Relaxed crystal structures

Ni5GeO8 (R-3m), relaxed in r2SCAN+U:
{"group": "R-3m", "cell": {"a": 5.763, "c": 14.609}, "sites": [["Ge", "3a", 0, 0, 0], ["Ni", "9d", 0.5, 0, 0.5], ["Ni", "6c", 0, 0, 0.366], ["O", "6c", 0, 0, 0.2345], ["O", "18h", 0.1518, 0.3036, 0.0803]]}

Ni5GeO8 (C2/m), relaxed in r2SCAN+U:
{"group": "C2/m", "cell": {"a": 10.04, "b": 5.772, "c": 5.881, "beta": 124.64}, "sites": [["Ge", "2a", 0, 0, 0], ["Ni", "2c", 0, 0, 0.5], ["Ni", "4e", 0.25, 0.25, 0], ["Ni", "4i", 0.3751, 0, 0.6343], ["O", "4i", 0.2441, 0, 0.7827], ["O", "4i", 0.2263, 0, 0.2299], ["O", "8j", 0.0179, 0.2297, 0.7836]]}

Ni3GeO6 (R3), relaxed in r2SCAN+U:
{"group": "R3", "cell": {"a": 4.883, "c": 13.601}, "sites": [["Ni", "3a", 0, 0, 0.356], ["Ni", "3a", 0, 0, 0.6455], ["Ni", "3a", 0, 0, 0.1582], ["Ge", "3a", 0, 0, 0.8452], ["O", "9b", 0.3141, 0.018, 0.2442], ["O", "9b", 0.6848, 0.9778, 0.7557]]}

Ni3GeO6 (R-3), relaxed in r2SCAN+U:
{"group": "R-3", "cell": {"a": 4.893, "c": 27.111}, "sites": [["Ni", "6c", 0, 0, 0.0704], ["Ge", "6c", 0, 0, 0.1736], ["Ni", "6c", 0, 0, 0.3293], ["Ni", "6c", 0, 0, 0.426], ["O", "18f", 0.3142, 0.0207, 0.1276], ["O", "18f", 0.6866, 0.9815, 0.3717]]}

Ni7GeO12 (R3), relaxed in r2SCAN+U:
{"group": "R3", "cell": {"a": 4.867, "c": 26.991}, "sites": [["Ni", "3a", 0, 0, 0.0715], ["Ge", "3a", 0, 0, 0.1726], ["Ni", "3a", 0, 0, 0.3296], ["Ni", "3a", 0, 0, 0.4274], ["Ni", "3a", 0, 0, 0.574], ["Ni", "3a", 0, 0, 0.6711], ["Ni", "3a", 0, 0, 0.8292], ["Ni", "3a", 0, 0, 0.9288], ["O", "9b", 0.3146, 0.021, 0.1276], ["O", "9b", 0.6872, 0.9827, 0.3723], ["O", "9b", 0.3135, 0.0184, 0.6282], ["O", "9b", 0.6856, 0.9816, 0.8728]]}

Ni7GeO12 (C2), relaxed in r2SCAN+U:
{"group": "C2", "cell": {"a": 5.817, "b": 16.656, "c": 5.057, "beta": 125.14}, "sites": [["Ge", "2a", 0, 0.0865, 0], ["Ni", "2a", 0, 0.9151, 0], ["Ni", "2a", 0, 0.2599, 0], ["Ni", "2a", 0, 0.7434, 0], ["Ni", "2b", 0, 0.666, 0.5], ["Ni", "2b", 0, 0.8351, 0.5], ["Ni", "2b", 0, 0.492, 0.5], ["Ni", "2b", 0, 0.0052, 0.5], ["O", "4c", 0.212, -0.001, -0.0033], ["O", "4c", 0.2879, 0.2509, 0.4978], ["O", "4c", 0.2529, 0.1667, 0.0486], ["O", "4c", 0.796, 0.8341, 0.0497], ["O", "4c", 0.2448, 0.0842, 0.4537], ["O", "4c", 0.7058, 0.416, 0.451]]}

Ni7GeO12 (P1), relaxed in r2SCAN+U:
{"group": "P1", "cell": {"a": 8.429, "b": 4.865, "c": 5.304, "alpha": 90, "beta": 121.96, "gamma": 90.02}, "sites": [["Ge", "1a", 0.1545, -0.0002, 0.4662], ["Ni", "1a", 0.6583, 0.5003, 0.4758], ["Ni", "1a", 0.8395, 0.0001, 0.525], ["Ni", "1a", 0.3433, 0.5, 0.526], ["Ni", "1a", 0.3573, -0.0005, 0.0695], ["Ni", "1a", 0.8521, 0.5006, 0.0614], ["Ni", "1a", 0.6429, -0.001, 0.9344], ["Ni", "1a", 0.1453, 0.501, 0.9331], ["O", "1a", 0.2564, 0.3032, 0.7355], ["O", "1a", 0.3917, 0.831, 0.735], ["O", "1a", 0.0866, 0.8649, 0.735], ["O", "1a", 0.7522, 0.8052, 0.7337], ["O", "1a", 0.8916, 0.3353, 0.734], ["O", "1a", 0.588, 0.3608, 0.7339], ["O", "1a", 0.7462, 0.6956, 0.2672], ["O", "1a", 0.6067, 0.1663, 0.2664], ["O", "1a", 0.9107, 0.1378, 0.265], ["O", "1a", 0.2458, 0.1948, 0.2661], ["O", "1a", 0.1077, 0.6654, 0.2672], ["O", "1a", 0.4131, 0.6401, 0.2679]]}
